Relaxed structures from a DFT study of these cases:
- solid Zr(C11H23N2)(C5Me5)(Me)2 (C11H23N2 has SMILES CCN=C([N-]C(C)(C)C)C(C)(C)C); molecular crystal, 4 formula units per primitive cell, an ordered model of a disordered crystal
- gaseous Zr(C11H23N2)(C5Me5)(Me)2 (C11H23N2 has SMILES CCN=C([N-]C(C)(C)C)C(C)(C)C); 4 formula units per primitive cell, an ordered model of a disordered crystal

They can include metastable forms, forms that only their symmetry keeps from distorting, and reference structures, such as a clean host or a free molecule. Many lattices were held, and may come from another functional.

The crystal (ZrC23H44N2), relaxed in rev-vdW-DF2 with the lattice free:
{"group": "P2_1/c", "cell": {"a": 8.721, "b": 9.963, "c": 27.526, "beta": 98.63}, "sites": [["C", "4e", 0.0251, 0.0836, 0.6218], ["C", "4e", 0.1157, 0.7409, 0.0069], ["C", "4e", 0.124, 0.5815, 0.8093], ["C", "4e", 0.1357, 0.5525, 0.8647], ["C", "4e", 0.171, 0.0554, 0.9492], ["C", "4e", 0.1768, 0.0974, 0.3719], ["C", "4e", 0.177, 0.0031, 0.8053], ["C", "4e", 0.208, 0.5164, 0.9845], ["C", "4e", 0.2259, 0.0151, 0.1535], ["C", "4e", 0.2406, 0.6676, 0.9828], ["C", "4e", 0.2516, 0.7224, 0.9304], ["C", "4e", 0.3059, 0.715, 0.2345], ["C", "4e", 0.31, 0.5403, 0.457], ["C", "4e", 0.3327, 0.2312, 0.2372], ["C", "4e", 0.3424, 0.5408, 0.3069], ["C", "4e", 0.3533, 0.204, 0.0747], ["C", "4e", 0.3899, 0.0513, 0.1737], ["C", "4e", 0.3974, 0.6417, 0.2768], ["C", "4e", 0.4036, 0.6818, 0.0139], ["C", "4e", 0.4375, 0.1491, 0.2107], ["C", "4e", 0.4687, 0.0722, 0.6606], ["C", "4e", 0.4746, 0.0152, 0.8373], ["C", "4e", 0.4761, 0.1344, 0.8704], ["H", "4e", 0.0008, 0.7324, 0.9841], ["H", "4e", 0.0329, 0.0695, 0.5827], ["H", "4e", 0.0342, 0.5179, 0.7883], ["H", "4e", 0.0567, 0.1886, 0.6313], ["H", "4e", 0.0636, 0.0023, 0.9543], ["H", "4e", 0.0897, 0.0115, 0.4685], ["H", "4e", 0.0919, 0.6874, 0.802], ["H", "4e", 0.0957, 0.571, 0.2862], ["H", "4e", 0.0996, 0.1579, 0.3449], ["H", "4e", 0.108, 0.694, 0.0428], ["H", "4e", 0.1126, 0.0179, 0.6429], ["H", "4e", 0.1397, 0.6521, 0.5136], ["H", "4e", 0.1464, 0.0157, 0.8424], ["H", "4e", 0.1473, 0.1019, 0.1525], ["H", "4e", 0.1532, 0.0978, 0.9119], ["H", "4e", 0.1546, 0.0995, 0.7857], ["H", "4e", 0.1641, 0.1351, 0.4085], ["H", "4e", 0.1806, 0.5625, 0.6762], ["H", "4e", 0.1811, 0.7182, 0.2369], ["H", "4e", 0.1895, 0.1386, 0.9758], ["H", "4e", 0.2155, 0.5249, 0.6158], ["H", "4e", 0.2213, 0.2472, 0.7139], ["H", "4e", 0.224, 0.0152, 0.5234], ["H", "4e", 0.235, 0.5619, 0.7963], ["H", "4e", 0.2416, 0.2215, 0.0878], ["H", "4e", 0.2901, 0.0406, 0.466], ["H", "4e", 0.2969, 0.1144, 0.3657], ["H", "4e", 0.306, 0.177, 0.2701], ["H", "4e", 0.3193, 0.6635, 0.1998], ["H", "4e", 0.3288, 0.5725, 0.4956], ["H", "4e", 0.3444, 0.0902, 0.662], ["H", "4e", 0.3469, 0.6811, 0.7318], ["H", "4e", 0.3483, 0.1034, 0.0575], ["H", "4e", 0.3632, 0.1516, 0.8824], ["H", "4e", 0.3643, 0.2213, 0.5457], ["H", "4e", 0.3854, 0.1721, 0.7499], ["H", "4e", 0.3978, 0.6478, 0.0517], ["H", "4e", 0.4156, 0.015, 0.9514], ["H", "4e", 0.4356, 0.6247, 0.5967], ["H", "4e", 0.452, 0.7165, 0.5156], ["H", "4e", 0.4765, 0.5065, 0.1327], ["H", "4e", 0.4815, 0.5315, 0.8031], ["H", "4e", 0.4856, 0.6161, 0.9985], ["H", "4e", 0.4952, 0.7265, 0.6488], ["N", "4e", 0.2544, 0.6469, 0.8893], ["N", "4e", 0.288, 0.6501, 0.4217], ["Zr", "4e", 0.4409, 0.7275, 0.3651]]}

A free molecule (23 C, 44 H, 2 N and 1 Zr atoms), relaxed in rev-vdW-DF2:
70
pbc="F F F"
H -0.997 -3.382 -2.21
H -1.882 -2.634 -3.57
H -2.337 -2.268 -1.883
H 0.552 0.211 3.047
H 0.644 -1.339 3.924
H -0.543 -1.134 2.604
H 3.035 0.072 2.42
H 3.719 -1.499 1.927
H 2.965 -1.326 3.52
H 1.457 -3.368 2.816
H 2.008 -3.399 1.13
H 0.284 -3.141 1.492
H 3.839 -1.044 -0.092
H 3.52 -2.776 0.206
H 4.405 -2.278 -1.241
H 2.872 -3.689 -2.432
H 1.185 -3.241 -2.744
H 1.638 -3.946 -1.176
H 1.877 -0.575 -3.189
H 3.483 -1.339 -3.146
H 3.115 0.04 -2.084
H -2.041 0.431 3.513
H -2.817 2.022 3.626
H -1.049 1.904 3.575
H -0.818 4.724 0.846
H -0.731 3.953 2.44
H -2.259 4.667 1.881
H -4.149 -0.831 0.942
H -2.834 -1.041 2.112
H -2.597 -1.525 0.421
H -1.481 4.425 -1.315
H -2.027 3.204 -2.479
H -3.215 4.097 -1.506
H -3.337 -0.421 -1.722
H -4.317 1.051 -1.846
H -2.76 0.963 -2.682
H 0.314 -1.51 -3.249
H -1.014 -0.391 -2.96
H 1.605 1.737 -1.965
H 0.526 3.129 -1.712
H -0.003 1.771 -2.737
H 2.327 1.896 1.163
H 1.217 3.271 0.956
H 1.136 2.287 2.428
N -0.087 -0.986 -1.193
N 1.139 -0.737 0.63
C -1.489 -2.461 -2.556
C 0.475 -0.879 2.937
C 2.895 -1.018 2.465
C 1.31 -2.914 1.824
C 3.58 -2 -0.565
C 1.966 -3.261 -1.974
C 2.696 -0.876 -2.528
C -1.976 1.471 3.167
C -1.371 4.094 1.558
C -3.055 -0.762 1.072
C -2.216 3.624 -1.48
C -3.282 0.675 -1.756
C -0.508 -1.283 -2.555
C 1.504 -1.39 1.913
C 2.299 -1.868 -1.403
C 0.55 2.031 -1.816
C 1.291 2.235 1.336
C 1.092 -1.263 -0.623
C -2.048 1.585 1.674
C -1.78 2.789 0.949
C -2.564 0.621 0.754
C -2.157 2.581 -0.41
C -2.63 1.243 -0.533
Zr -0.152 0.99 0.063
